Relaxed structures: AuCo on amorphous HfO2

The learned potential PET-MAD made the oxide and the electrode by melting and quenching. DFT then relaxed the atoms toward forces of 0.1 eV/Å.

A periodic stack of oxide and electrode (Au43Co43Hf42O84), relaxed in r2SCAN:
212
Lattice="10.5 0 0 0 10.5 0 0 0 27.2132" pbc="T T T"
O 8.711 3.2 0.21
Hf 3.74 5.83 0.16
Hf 5.269 0.27 0.43
O 1.072 2.3 0.932
O 6.808 9.328 0.923
Hf 6.752 7.184 1.055
O 10.484 7.875 1.206
O 0.432 4.782 1.633
O 5.383 5.807 1.575
O 8.842 0.903 1.65
O 3.223 4.399 1.666
O 2.974 6.984 1.702
O 1.673 10.031 1.761
O 4.423 9.616 1.877
Hf 10.157 9.784 2.008
O 5.852 1.258 2.211
O 8.352 6.555 2.292
Hf 1.753 3.351 2.55
Hf 10.305 6.378 2.606
Hf 2.886 8.794 2.789
O 6.335 7.8 2.991
Hf 6.624 9.792 3.026
Hf 4.112 5.573 3.109
O 8.657 8.999 3.169
Hf 8.907 2.018 3.421
O 2.763 1.848 3.522
O 0.994 7.759 3.619
O 10.362 0.43 3.715
Hf 4.761 1.853 3.78
O 0.15 3.122 3.775
O 5.072 3.908 3.824
O 2.345 4.83 4.088
O 3.949 7.361 4.142
O 7.811 3.512 4.219
O 7.667 0.726 4.264
Hf 7.915 7.282 4.321
O 9.466 5.794 4.422
O 5.061 10.422 4.351
O 2.277 9.748 4.632
Hf 1.252 1.121 5.065
O 6.346 6.22 5.222
O 7.061 9.016 5.176
Hf 1.081 8.326 5.548
O 9.687 1.893 5.621
Hf 9.448 4.045 5.611
Hf 6.234 4.083 5.6
O 9.529 8.202 5.58
Hf 8.941 10.214 5.62
O 5.551 2.083 5.715
Hf 4.536 7.106 6.002
O 2.242 2.622 6.052
Hf 2.33 4.668 6.076
Hf 5.939 10.439 6.206
O 2.44 6.942 6.3
O 0.475 10.188 6.318
O 4.382 5.043 6.369
O 0.467 4.793 6.621
O 7.848 4.267 6.724
O 4.89 8.855 6.877
O 7.702 0.151 7.061
Au 2.236 2.541 8.328
Au 10.067 2.5 8.858
Au 4.872 2.51 8.973
Au 3.62 0.022 9.053
Au 10.157 7.003 9.339
Au 4.918 7.962 9.285
Au 7.523 5.526 9.609
Au 7.715 8.282 9.614
Au 7.503 2.798 9.699
Au 2.13 8.168 9.651
Au 0.998 0.268 9.842
Au 4.79 5.147 9.796
Au 2.043 5.35 9.841
Au 8.776 0.327 9.917
Au 6.079 0.094 10.211
Au 9.953 4.566 10.622
Au 1.769 2.825 10.893
Co 10.122 8.913 11.105
Co 3.383 0.833 11.525
Co 3.985 9.051 11.472
Au 5.996 6.982 11.643
Au 5.394 2.485 11.694
Co 3.397 6.785 11.687
Co 1.029 7.05 11.777
Co 1.685 9.47 12.026
Au 8.666 6.93 12.062
Co 8.083 9.453 12.122
Co 3.584 4.235 12.211
Co 7.651 1.227 12.277
Au 7.679 4.107 12.338
Co 5.853 9.909 12.688
Co 1.526 1.143 12.865
Co 9.952 10.441 12.975
Au 9.812 2.453 13.238
Co 1.641 3.472 13.299
Co 2.25 5.701 13.35
Au 10.245 5.244 13.37
Co 10.467 8.301 13.425
Co 4.622 5.813 13.541
Co 4.633 8.081 13.528
Co 3.537 10.194 13.5
Co 3.532 2.089 13.603
Co 2.357 7.919 13.568
Co 6.992 8.229 13.82
Co 5.633 1.269 14.008
Co 5.665 3.663 13.978
Co 6.831 5.927 14.089
Co 7.697 10.49 14.176
Co 1.388 9.937 14.413
Co 7.584 2.341 14.48
Co 3.445 4.098 14.604
Co 8.341 4.508 15.007
Co 5.607 9.641 15.055
Au 8.918 7.225 15.161
Au 1.508 1.928 15.407
Co 3.274 6.387 15.393
Co 5.468 7.346 15.544
Co 3.483 8.781 15.484
Co 3.869 0.691 15.567
Au 1.137 4.722 15.664
Co 5.248 5.047 15.754
Au 9.679 10.071 15.752
Au 1.062 7.74 15.88
Co 4.779 2.707 15.964
Co 6.533 1.013 16.148
Au 9.428 2.402 16.33
Co 6.88 3.43 16.405
Co 7.141 5.939 16.512
Co 2.065 10.221 16.61
Co 3.363 4.483 16.955
Au 7.153 8.668 17.021
Au 9.54 5.393 17.293
Au 4.652 9.867 17.674
Au 4.127 6.99 17.825
Au 3.168 1.939 17.917
Au 8.07 0.553 18.147
Co 5.816 1.973 18.138
Au 9.809 8.387 18.124
Au 1.441 6.226 18.282
Au 0.405 0.628 18.402
Au 0.768 3.379 18.369
Au 5.557 4.602 18.415
Au 8.132 3.398 18.669
Au 2.094 8.84 18.689
Au 7.58 6.54 18.875
Co 3.061 4.422 19.075
O 5.637 1.651 20.043
O 8.382 0.074 20.551
Hf 4.287 2.964 20.699
O 5.724 9.17 20.91
O 2.97 4.64 21.041
O 0.163 5.369 20.987
O 7.749 6.894 21.044
Hf 1.137 3.687 21.246
O 5.044 6.61 21.221
Hf 6.559 0.355 21.295
Hf 10.125 0.173 21.451
O 2.753 2.078 21.591
O 10.316 2.18 21.654
O 1.574 10.055 21.841
O 5.331 4.028 22.08
Hf 9.272 6.201 22.062
Hf 6.295 7.786 22.164
O 9.908 8.556 22.152
Hf 4.017 5.708 22.559
O 7.296 1.751 22.688
O 8.675 4.313 22.702
O 4.956 0.695 22.826
Hf 3.021 0.576 22.993
O 2.244 6.538 22.976
Hf 1.311 8.315 22.964
Hf 6.866 3.591 23.238
O 7.097 9.647 23.155
O 1.025 3.735 23.281
O 9.7 0.47 23.387
O 7.969 7.181 23.642
O 3.055 9.155 23.678
Hf 9.836 2.569 23.776
O 10.42 6.492 23.781
O 4.96 7.224 23.773
Hf 8.912 9.053 24.13
O 3.438 4.5 24.184
Hf 6.503 0.749 24.496
Hf 1.457 5.309 24.597
O 0.5 8.961 24.617
O 5.533 2.637 24.676
O 2.562 1.417 24.762
O 7.053 4.87 24.777
O 8.052 2.444 24.92
O 9.933 4.271 25.101
Hf 8.758 6.073 25.274
Hf 4.06 8.328 25.295
O 8.081 10.351 25.444
Hf 3.721 3.015 25.542
O 5.182 10.038 25.617
O 0.063 1.896 25.8
O 2.581 6.84 25.814
O 9.098 7.96 25.893
O 2.1 4.129 26.286
Hf 6.908 3.745 26.428
O 0.228 6.029 26.392
O 2.418 9.34 26.431
Hf 0.648 8.067 26.517
O 4.926 4.191 26.73
Hf 1.721 0.712 26.8
Hf 8.812 1.167 26.804
O 6.668 1.566 26.805
O 5.066 7.315 26.777
Hf 0.126 3.86 27.028
O 7.652 5.707 27
O 3.631 1.473 27.138
O 10.354 10.17 27.128

A periodic stack of oxide and electrode (Au43Co43Hf42O84), relaxed in r2SCAN:
212
Lattice="10.5 0 0 0 10.5 0 0 0 26.5829" pbc="T T T"
O 6.637 8.785 0.182
O 4.551 1.226 0.28
O 9.237 8.089 0.309
Hf 7.525 0.092 0.405
O 7.113 2.003 0.782
O 0.952 5.794 0.831
Hf 2.421 7.501 0.822
O 3.768 9.086 0.913
O 3.836 3.419 1.296
O 9.19 10.458 1.601
O 2.281 0.946 1.703
O 9.421 3.19 1.727
O 4.045 6.64 1.767
O 6.762 6.78 1.761
Hf 5.408 8.371 1.813
Hf 0.223 1.413 1.869
O 6.086 4.056 1.857
Hf 4.072 1.549 2.24
O 1.355 8.435 2.178
O 6.359 10.187 2.181
Hf 9.867 8.483 2.296
Hf 0.081 4.826 2.428
O 9.326 6.474 2.527
Hf 7.527 2.934 2.668
Hf 4.204 4.824 2.676
O 0.989 2.981 2.983
O 2.203 5.274 3.2
O 8.223 8.582 3.494
O 0.336 0.166 3.591
O 3.713 0.079 3.688
O 5.957 1.733 3.664
Hf 7.454 6.594 3.652
O 8.179 4.523 3.821
O 3.653 2.921 3.856
O 5.778 8.101 3.916
O 8.55 1.527 3.956
Hf 7.29 10.391 4.042
O 5.512 5.369 4.16
O 0.37 8.085 4.378
O 0.214 5.078 4.523
Hf 1.982 9.8 4.537
Hf 1.782 3.413 4.749
O 3.062 8.004 4.775
Hf 1.712 6.484 4.919
O 1.839 1.446 5.2
Hf 4.467 1.272 5.252
Hf 10.097 1.011 5.372
O 8.511 6.657 5.473
O 5.94 10.32 5.511
O 8.709 10.009 5.584
O 10.219 2.999 5.721
O 2.91 4.985 5.702
Hf 4.815 8.528 5.67
Hf 8.909 4.622 5.765
Hf 5.153 4.87 6.087
Hf 9.733 8.235 6.09
O 7.041 4.296 6.204
O 0.707 9.832 6.223
O 3.48 10.128 6.168
O 4.565 2.881 6.392
O 5.274 6.83 6.518
O 0.638 6.761 6.582
Au 1.461 2.15 8.017
Co 3.342 10.489 8.044
Co 4.053 2.364 8.115
Co 0.941 9.809 8.155
Co 0.759 7.408 8.299
Au 2.606 4.828 8.403
Au 8.718 9.767 8.423
Au 9.241 1.986 8.471
Au 6.562 1.953 8.748
Au 3.275 7.978 8.747
Au 5.824 9.747 8.661
Au 8.143 4.449 8.907
Au 5.938 7.042 8.944
Au 8.725 7.145 8.875
Au 5.309 4.432 9.198
Au 0.182 5.24 9.73
Co 2.097 0.583 9.893
Co 4.379 1.044 9.932
Co 3.013 2.894 10.048
Co 10.332 0.256 10.145
Au 1.064 8.492 10.446
Au 7.55 0.054 10.812
Au 0.477 2.62 10.775
Au 2.616 6.117 10.859
Co 3.485 9.636 10.929
Co 7.282 6.124 11.046
Co 5.708 8.547 11.027
Co 5.169 5.871 11.485
Co 9.503 6.955 11.511
Au 4.973 3.164 11.687
Au 8.806 4.095 11.752
Co 9.602 9.364 11.784
Co 5.27 0.273 11.912
Co 3.134 1.309 11.934
Co 1.227 0.068 12.108
Co 9.477 1.139 12.241
Co 4.059 7.732 12.221
Co 7.56 8.085 12.182
Au 2.292 3.803 12.401
Au 7.141 2.016 12.832
Au 1.586 8.053 13.126
Co 3.523 9.822 13.212
Co 8.1 6.139 13.289
Au 0.222 5.512 13.375
Co 3.607 5.751 13.373
Co 8.023 10.02 13.43
Co 5.679 9.076 13.519
Co 5.777 6.637 13.587
Co 9.59 8.098 13.646
Co 10.438 10.339 13.913
Au 0.313 2.627 13.972
Co 5.119 0.942 14.11
Au 5.543 3.943 14.254
Co 3.815 7.792 14.498
Au 8.429 3.925 14.626
Co 7.488 7.997 14.587
Au 2.41 1 14.653
Co 8.758 1.28 14.81
Au 2.788 3.808 15.102
Co 6.627 10.125 15.386
Co 6.661 1.969 15.483
Co 7.021 5.899 15.472
Au 1.863 6.421 15.451
Co 0.772 8.876 15.532
Co 4.256 9.76 15.508
Co 4.553 5.859 15.571
Co 8.965 9.537 15.552
Au 9.531 6.792 15.797
Co 5.636 7.88 15.829
Co 0.115 0.655 16.066
Co 8.05 0.694 16.952
Au 9.53 2.795 17.031
Co 8.319 5.01 17.134
Au 2.311 10.258 17.204
Au 1.676 2.529 17.336
Au 5.244 0.625 17.449
Au 4.287 3.172 17.446
Au 0.489 5.083 17.634
Au 7.213 8.798 17.664
Au 6.915 3.01 17.789
Au 3.291 5.674 17.828
Au 6.077 5.975 17.858
Au 1.426 7.736 17.984
Au 4.317 8.417 17.951
Au 9.924 9.611 17.987
Au 9.063 6.94 18.58
O 1.858 2.54 19.98
O 8.867 2.778 19.988
O 7.011 10.214 20.022
Hf 3.713 1.945 20.202
O 5.706 2.541 20.384
O 4.657 8.008 20.393
O 0.334 0.274 20.541
O 3.853 0.135 20.737
Hf 7.464 1.504 20.744
O 5.01 5.112 20.662
Hf 8.471 4.718 20.815
O 2.152 6.054 20.753
O 7.49 6.443 20.829
Hf 0.175 2.244 20.95
O 10.413 4.529 21.017
Hf 5.504 9.634 21.127
Hf 3.882 6.541 21.439
O 9.805 7.649 21.356
Hf 5.398 3.845 22.046
Hf 0.635 6.172 21.986
Hf 0.106 9.461 21.952
O 3.744 2.582 22.134
O 7.457 3.491 22.111
O 8.952 1.181 22.159
O 1.724 8.194 22.245
O 6.314 0.791 22.335
Hf 7.991 7.397 22.501
O 6.244 8.567 22.726
O 0.944 2.355 22.806
O 8.929 5.567 22.849
O 3.8 4.899 22.933
O 8.916 9.184 23.083
O 6.238 5.45 23.362
O 4.044 7.383 23.426
O 1.384 5.095 23.49
Hf 2.562 3.323 23.715
Hf 7.603 1.234 23.828
O 0.684 10.046 23.885
Hf 2.301 8.256 24.188
Hf 7.836 4.375 24.26
O 0.296 7.28 24.276
O 9.012 2.733 24.373
O 6.428 2.777 24.512
Hf 0.231 1.633 24.671
Hf 4.619 5.696 24.655
O 7.834 7.707 24.672
Hf 5.64 8.83 24.674
O 2.453 1.53 24.77
O 3.766 9.589 24.792
Hf 9.711 8.857 25
O 6.507 0.083 25.085
O 3.997 3.867 25.245
O 8.968 0.304 25.317
O 0.934 3.508 25.32
Hf 0.586 5.445 25.404
O 2.622 6.559 25.486
O 9.036 5.416 25.666
O 5.429 7.14 25.761
O 6.516 4.917 25.893
O 1.531 8.924 26.056
Hf 2.714 0.263 26.289
Hf 7.513 6.75 26.44
O 0.659 1.005 26.54
Hf 5.488 3.144 26.519

A periodic stack of oxide and electrode (Au43Co43Hf42O84), relaxed in r2SCAN:
212
Lattice="10.5 0 0 0 10.5 0 0 0 26.7519" pbc="T T T"
Hf 2.955 9.642 0.124
O 1.135 0.165 0.167
Hf 3.169 6.594 0.162
O 6.274 0.238 0.392
Hf 1.133 4.047 0.453
O 9.741 5.238 0.898
Hf 6.994 8.96 0.909
O 7.112 4.839 1.143
O 8.189 1.879 1.151
O 8.216 7.269 1.296
O 10.455 2.736 1.4
Hf 10.198 0.649 1.549
O 4.971 2.321 1.471
O 1.715 5.772 1.535
Hf 0.018 7.123 1.516
O 2.895 8.195 1.548
O 4.539 5.828 1.579
O 3.698 10.485 1.847
O 2.639 3.36 1.863
Hf 8.756 3.776 2.125
O 10.146 9.109 2.063
O 5.64 8.176 2.206
Hf 6.458 1.218 2.256
Hf 6.36 6.277 2.539
O 7.611 10.013 2.512
O 1.405 0.862 2.676
Hf 3.357 1.757 2.859
Hf 3.321 5.042 3.115
Hf 3.881 8.836 3.22
O 7.528 2.476 3.48
O 7.512 4.915 3.544
O 10.337 7.003 3.505
O 9.616 0.672 3.616
O 9.944 4.237 3.704
O 2.815 6.968 3.685
O 5.145 0.508 3.772
Hf 8.912 9.07 3.841
O 4.477 3.315 4.001
O 7.754 7.453 3.991
O 5.112 5.832 4.119
O 2.38 9.345 4.493
Hf 0.982 0.39 4.589
O 2.135 4.381 4.619
O 2.547 1.661 4.723
Hf 8.765 5.877 4.856
Hf 8.495 1.727 5.143
Hf 1.44 7.459 5.064
O 5.05 8.6 5.115
Hf 6.388 4.02 5.152
O 10.479 9.089 5.174
O 7.732 10.294 5.241
Hf 0.44 3.923 5.575
Hf 5.686 0.084 5.696
O 10.47 1.866 5.69
O 8.573 3.81 5.749
O 6.579 2.075 5.834
O 0.064 5.94 5.886
Hf 3.49 2.992 5.968
O 6.997 5.857 5.966
Hf 4.906 6.75 6.042
O 2.956 6.944 6.285
O 4.805 4.502 6.367
O 4.297 1.208 6.563
O 1.84 3.427 6.972
Au 7.415 10.179 8.267
Au 5.156 8.577 8.424
Au 8.691 2.094 8.532
Au 8.006 7.554 8.644
Au 2.357 2.089 8.732
Au 10.166 10.166 8.749
Au 8.509 4.859 8.839
Au 2.373 9.674 8.775
Au 4.83 0.784 8.93
Au 6.153 3.248 9.073
Au 5.621 6.011 9.061
Au 2.926 6.847 9.132
Au 0.235 7.466 9.068
Au 0.832 4.787 9.255
Au 3.721 4.154 10.088
Au 0.219 2.199 10.337
Co 7.164 1.025 10.422
Co 2.753 0.873 10.839
Co 7.547 6.297 10.949
Co 8.087 3.207 10.997
Au 8.702 8.972 11.001
Co 9.536 5.165 11.229
Au 6.042 8.52 11.288
Au 3.318 8.716 11.283
Co 6.046 4.729 11.37
Co 4.941 0.443 11.453
Co 5.93 2.484 11.606
Au 0.753 9.847 11.569
Au 0.974 7.016 11.808
Co 9.081 1.023 11.87
Au 1.636 4.176 11.903
Au 3.778 6.071 12.193
Co 3.679 2.365 12.296
Co 7.106 0.122 12.506
Co 9.786 3.169 12.586
Co 1.324 1.641 12.714
Co 8.817 7.008 12.685
Co 7.963 4.713 12.924
Co 3.198 0.184 13.065
Co 7.672 2.322 13.202
Au 6.221 6.599 13.344
Co 10.274 5.307 13.446
Co 9.235 9.791 13.383
Co 5.642 3.85 13.494
Co 5.406 1.493 13.634
Co 3.375 3.996 13.865
Au 2.858 8.157 14.015
Au 5.324 9.401 13.977
Co 1.068 10.346 14.141
Co 9.79 1.441 14.22
Co 1.942 5.71 14.162
Co 0.924 3.329 14.342
Au 0.11 7.821 14.454
Co 2.831 1.836 14.626
Co 7.55 0.449 14.796
Co 8.96 3.631 14.794
Co 8.619 6.02 14.895
Au 7.751 8.378 14.925
Co 6.809 4.758 15.256
Co 6.812 2.527 15.371
Au 4.362 5.877 15.389
Co 4.643 3.225 15.644
Co 9.804 10.081 15.636
Co 4.983 0.906 15.741
Co 0.219 5.305 15.68
Co 0.971 1.188 15.994
Co 2.325 4.105 15.966
Au 2.898 9.858 16.203
Co 8.802 1.685 16.39
Co 0.064 3.209 16.474
Au 1.925 7.207 16.603
Co 3.146 1.887 16.844
Co 8.774 4.678 16.848
Au 5.656 9.068 16.852
Au 6.952 6.605 17.141
Au 9.652 7.248 17.22
Co 6.645 1.249 17.271
Au 8.215 9.714 17.579
Au 6.475 3.774 17.714
Au 4.324 6.872 17.935
Au 0.494 9.69 17.862
Au 3.703 4.095 18.068
Au 0.995 5.014 18.144
Au 4.508 0.468 18.444
Au 1.136 1.965 18.419
Au 8.952 2.806 18.629
O 0.964 9.328 20.139
O 4.274 3.455 20.272
O 0.946 5.777 20.323
O 6.583 5.69 20.435
O 3.658 7.039 20.359
O 6.963 1.98 20.747
O 1.508 2.081 20.667
Hf 4.944 1.707 20.816
O 9.518 3.72 20.788
O 6.09 8.829 20.962
Hf 4.459 5.319 21.145
Hf 0.57 7.563 21.103
O 9.119 7.813 21.059
Hf 0.982 3.951 21.194
Hf 7.59 4.063 21.189
O 3.567 0.148 21.438
Hf 1.189 0.299 21.488
Hf 7.296 7.306 21.541
Hf 4.213 8.583 21.49
O 9.738 0.598 21.989
O 2.814 4.734 22.221
O 5.767 4.12 22.289
Hf 7.843 1.054 22.392
O 1.961 8.627 22.37
O 5.065 6.808 22.511
O 8.196 5.494 22.556
O 5.484 1.286 22.79
O 0.354 6.735 23.044
O 7.917 2.854 23.082
O 0.589 3.901 23.156
O 1.944 1.139 23.291
O 7.225 8.001 23.447
O 4.594 9.143 23.491
Hf 3.858 0.468 23.724
Hf 9.723 5.217 23.958
O 7.64 0.126 24.194
Hf 6.353 3.88 24.168
Hf 2.45 4.491 24.253
Hf 1.409 7.967 24.336
O 10.41 9.442 24.35
O 4.224 3.403 24.389
Hf 5.367 7.506 24.449
O 3.026 6.521 24.602
Hf 8.56 8.819 24.775
O 2.403 9.689 24.845
Hf 0.864 0.878 25.039
O 6.007 5.64 25.13
O 8.278 4.403 25.161
O 9.275 6.906 25.205
O 0.769 5.021 25.4
O 9.646 1.663 25.483
O 1.919 2.606 25.749
O 6.211 2.565 25.705
O 3.954 0.832 25.764
O 6.903 7.888 25.899
Hf 7.747 1.237 25.969
O 4.322 8.162 26.163
Hf 4.157 2.732 26.37
O 3.164 4.61 26.364
Hf 7.792 5.947 26.358
O 1.367 7.74 26.449
O 8.634 9.85 26.568

A periodic stack of oxide and electrode (Au43Co43Hf42O84), relaxed in r2SCAN:
212
Lattice="10.5 0 0 0 10.5 0 0 0 26.6253" pbc="T T T"
O 9.526 0.423 0.053
Hf 5.679 4.44 0.064
O 4.767 0.384 0.235
O 9.101 8.406 0.204
Hf 3.254 1.988 0.32
Hf 3.151 7.167 0.281
O 1.301 1.439 0.697
Hf 7.433 7.233 0.804
O 8.901 2.926 0.966
O 9.171 6.06 1.136
O 7.245 10.22 1.189
O 1.472 6.462 1.267
O 5.562 2.873 1.486
O 4.044 5.748 1.467
O 3.244 8.841 1.472
Hf 7.352 1.79 1.736
O 3.033 3.432 1.785
O 6.798 5.386 1.784
O 5.712 7.831 1.795
O 0.761 9.546 1.793
Hf 5.134 9.84 1.887
Hf 9.288 9.576 2.102
O 3.432 0.924 2.333
Hf 8.998 4.485 2.314
O 0.411 3.794 2.623
Hf 2.142 5.123 2.587
O 8.18 7.955 2.663
O 8.808 0.809 2.944
O 5.921 0.956 3.118
Hf 5.349 6.068 3.064
O 7.686 3.162 3.162
Hf 2.253 9.974 3.155
Hf 4.365 2.643 3.267
O 4.371 9.514 3.826
O 3.429 6.317 3.926
O 1.167 0.912 4.105
O 5.564 4.286 4.146
O 2.763 3.779 4.233
O 8.588 5.345 4.226
O 0.911 5.647 4.237
O 9.798 9.205 4.194
Hf 0.899 2.814 4.374
O 5.98 7.261 4.595
Hf 7.932 7.916 4.598
O 2.136 8.798 4.919
Hf 8.911 0.654 4.991
O 4.21 1.752 5.031
O 9.504 2.658 4.989
O 7.348 9.739 4.969
Hf 7.38 3.677 5.089
Hf 5.563 0.393 5.19
Hf 4.128 8.088 5.371
O 7.15 1.725 5.537
Hf 2.476 5.409 5.658
Hf 9.978 5.44 5.867
O 9.26 7.357 5.96
Hf 0.43 8.595 6.036
O 1.044 3.961 6.167
O 4.892 9.482 6.435
O 1.104 6.659 6.525
O 9.863 10.269 6.505
O 8.354 4.524 6.649
O 3.849 6.52 6.551
Au 0.424 3.265 8.227
Co 9.383 10.104 8.337
Au 6.071 4.035 8.5
Co 8.618 4.586 8.529
Au 2.377 1.243 8.636
Au 6.867 6.792 8.582
Au 6.792 9.549 8.56
Au 5.148 1.44 8.705
Au 7.872 1.771 8.681
Au 9.585 7.2 8.834
Au 1.206 9.249 8.794
Au 4.079 6.484 8.892
Au 3.351 3.715 9.381
Au 4.013 9.354 9.401
Co 10.383 1.133 9.452
Au 0.897 5.181 10.155
Co 9.468 3.157 10.255
Co 2.207 7.482 10.285
Co 8.705 9.272 10.25
Au 5.884 5.516 10.85
Au 8.781 5.524 10.978
Co 8.809 1.088 11.131
Au 3.688 1.156 11.145
Co -0.001 8.056 11.076
Au 6.938 2.962 11.221
Co 3.255 5.647 11.22
Co 0.246 10.29 11.246
Au 6.374 10.486 11.238
Au 1.183 2.474 11.465
Co 4.301 7.704 11.473
Co 2.317 9.237 11.625
Co 4.352 3.647 11.943
Au 6.98 7.79 11.896
Co 1.312 6.647 12.229
Co 8.802 9.554 12.542
Co 9.256 2.991 12.598
Co 5.536 1.845 13.043
Co 4.683 5.845 13.032
Co 10.022 0.883 13.142
Co 1.772 0.453 13.182
Co 7.741 1.202 13.267
Au 2.189 4.565 13.278
Au 7.332 4.938 13.297
Au 9.332 7.031 13.292
Co 2.951 7.712 13.259
Co 0.64 8.895 13.255
Au 4.182 10.059 13.38
Co 3.261 2.231 13.482
Co 6.676 9.696 13.742
Co 5.292 7.796 13.942
Co 0.923 2.474 14.097
Co 4.895 3.808 14.189
Au 9.886 4.568 14.579
Co 1.024 6.71 14.592
Co 6.901 2.793 14.668
Co 8.646 10.243 14.822
Co 9.178 2.071 14.993
Co 0.36 0.342 15.22
Co 4.805 1.581 15.177
Au 3.494 6.203 15.265
Au 7.652 7.955 15.344
Co 2.5 1.213 15.416
Au 2.37 9.098 15.357
Co 2.952 3.425 15.515
Co 10.314 8.526 15.471
Au 6.191 5.67 15.654
Au 5.255 9.465 15.973
Co 1.396 4.973 16.216
Co 0.693 2.596 16.302
Au 7.089 1.055 16.553
Au 7.999 3.821 16.836
Au 9.563 6.301 16.775
Co 1.472 7.188 16.851
Co 9.429 10.09 16.944
Au 5.199 3.486 17.025
Co 9.489 1.712 17.483
Au 4.055 0.947 17.655
Au 1.344 0.448 17.769
Au 5.599 7.261 17.839
Au 3.334 5.815 18.011
Au 2.542 3.209 18.077
Au 8.168 8.193 18.135
Co 0.233 8.575 18.054
Au 3.175 8.736 18.077
Au 10.407 4.125 18.245
Au 6.116 9.926 18.581
O 8.97 1.36 19.231
O 0.213 8.768 19.934
Hf 10.388 0.241 20.209
O 7.757 3.95 20.357
O 5.682 2.004 20.536
Hf 7.648 2.065 20.61
O 1.371 5.8 20.663
O 2.956 3.901 20.784
O 5.501 5.653 20.95
Hf 3.597 5.989 20.87
O 3.52 7.976 20.904
O 6.183 9.504 20.885
O 8.375 7.385 21.045
Hf 10.433 7.103 21.079
O 3.192 0.661 21.299
O 8.729 10.422 21.324
O 10.111 2.381 21.474
Hf 7.396 5.494 21.549
Hf 4.115 2.475 21.596
Hf 0.946 3.955 21.585
Hf 4.343 9.547 21.648
O 9.628 5.252 21.905
O 0.685 0.209 22.106
Hf 7.498 8.855 22.192
O 7.561 1.782 22.657
O 0.661 7.789 22.709
O 2.297 2.678 22.897
O 3.308 6.112 22.974
O 6.944 6.986 23.032
Hf 9.503 1.034 23.069
O 4.778 3.664 23.122
Hf 2.195 0.727 23.345
O 7.488 4.386 23.28
O 5.628 9.032 23.343
O 3.04 9.339 23.314
O 4.526 1.077 23.42
O 0.982 4.631 23.444
O 8.57 9.771 23.815
Hf 2.192 7.556 23.867
Hf 6.323 2.661 24.047
Hf 9.431 4.763 23.969
O 9.45 2.65 24.396
Hf 2.994 4.308 24.389
O 0.475 0.673 24.588
O 9.482 6.62 24.622
Hf 5.725 7.07 24.577
Hf 4.762 10.182 24.903
O 6.597 0.767 25.07
O 4.024 8.146 25.303
O 2.794 0.374 25.415
O 4.482 5.585 25.384
O 2.038 6.058 25.36
O 4.404 3.087 25.632
O 1.924 3.137 25.677
O 6.996 3.395 25.748
Hf 7.969 9.963 25.718
O 1.329 8.296 25.756
O 6.548 8.536 25.816
O 10.251 4.585 25.946
O 6.841 6.049 25.921
Hf 10.44 2.611 26.173
Hf 0.003 6.593 26.286
Hf 0.987 10.207 26.363
